Relaxed surfaces of AuAgSc2O4 (R-3m)

Miller indices refer to the conventional cell with roughly a = 3.2 Å, c = 36.8 Å. A slab's termination, or an adsorbate's site, needn't be the most stable one. Unless it was free, the lattice is the bulk crystal's, which may come from another functional.

A (10-14) slab (4 Ag, 4 Au, 16 O and 8 Sc atoms), relaxed in r2SCAN+rVV10:
32
Lattice="3.2043 0 0 0 12.8186 0 0 0 24.0644" pbc="T T F"
O 0 0.306 7.506
O 0 6.745 7.605
Au 0 11.194 8.104
Sc 1.602 1.321 8.155
Ag 0 4.776 8.187
Sc 1.602 7.815 8.155
O 0 2.741 8.579
O 0 9.217 8.587
O 1.602 1.164 10.171
O 1.602 7.625 10.173
Sc 0 2.479 10.661
Sc 0 8.937 10.669
Ag 1.602 5.634 10.755
Au 1.602 12.031 10.757
O 1.602 3.644 11.318
O 1.602 10.086 11.343
O 0 1.932 12.721
O 0 8.374 12.746
Ag 0 6.384 13.309
Au 0 12.805 13.308
Sc 1.602 3.08 13.395
Sc 1.602 9.539 13.404
O 0 4.393 13.892
O 0 10.854 13.894
O 1.602 2.801 15.478
O 1.602 9.277 15.485
Sc 0 4.203 15.909
Ag 1.602 7.242 15.878
Sc 0 10.696 15.91
Au 1.602 0.824 15.961
O 1.602 5.273 16.46
O 1.602 11.711 16.558

A (10-17) slab (10 Ag, 10 Au, 40 O and 20 Sc atoms), relaxed in r2SCAN+rVV10:
80
Lattice="6.4086 0 0 -1.6022 13.8764 0 0 0 27.1719" pbc="T T F"
O 0 11.812 7.834
O 3.204 11.767 7.791
Ag 1.602 2.633 8.164
Sc 1.632 12.95 8.249
Sc 4.776 12.95 8.249
O 1.602 0.52 8.414
O 4.807 0.462 8.434
Au 0 10.011 8.734
Au 3.205 9.985 8.72
O 0.003 5.549 8.949
O 3.202 5.549 8.948
Sc 1.602 6.722 9.369
Sc 4.807 6.716 9.363
O -0.001 8.134 9.56
O 3.206 8.128 9.569
Ag -0.048 3.811 10.015
Ag 3.252 3.811 10.014
O 1.603 13.138 10.284
O 4.806 13.138 10.284
Sc 4.806 0.659 10.427
Sc 1.602 0.58 10.527
O 0.01 1.949 10.89
O 3.194 1.95 10.89
Au 1.604 11.319 11.188
Au 4.805 11.319 11.188
O 1.6 6.818 11.392
O 4.809 6.816 11.389
Sc 0 8.214 11.671
Sc 3.205 8.206 11.682
O 1.603 9.48 12.061
O 4.806 9.48 12.061
Ag 1.601 5.002 12.409
Ag 4.807 5.004 12.41
O 1.602 0.523 12.648
O 4.806 0.534 12.623
Sc -0.006 1.828 12.998
Sc 3.21 1.828 12.998
O 1.602 3.177 13.376
O 4.807 3.18 13.379
Au 0 12.572 13.599
Au 3.204 12.591 13.573
O 0 8.107 13.792
O 3.205 8.109 13.796
Sc 1.596 9.458 14.174
Sc 4.812 9.459 14.174
O 0 10.753 14.549
O 3.204 10.763 14.524
Ag -0.001 6.283 14.762
Ag 3.205 6.284 14.763
O 0.001 1.807 15.111
O 3.203 1.807 15.111
Sc 1.602 3.081 15.49
Sc 4.807 3.073 15.501
O -0.002 4.47 15.783
O 3.207 4.469 15.78
Au 1.6 13.844 15.984
Au 4.808 13.844 15.984
O 1.612 9.337 16.281
O 4.796 9.337 16.281
Sc 3.204 10.706 16.645
Sc 0 10.628 16.745
O 1.601 12.025 16.888
O 4.807 12.025 16.888
Ag 1.554 7.475 17.158
Ag 4.854 7.475 17.157
O 1.601 3.159 17.603
O 4.808 3.152 17.612
Sc 0 4.57 17.809
Sc 3.204 4.564 17.803
O 1.605 5.737 18.224
O 4.804 5.737 18.223
Au 4.807 1.276 18.438
Au 1.602 1.302 18.452
O 0 10.824 18.738
O 3.204 10.767 18.758
Sc 1.572 12.213 18.923
Sc 4.837 12.213 18.923
Ag 3.204 8.654 19.008
O 3.204 13.351 19.338
O 0 13.396 19.381
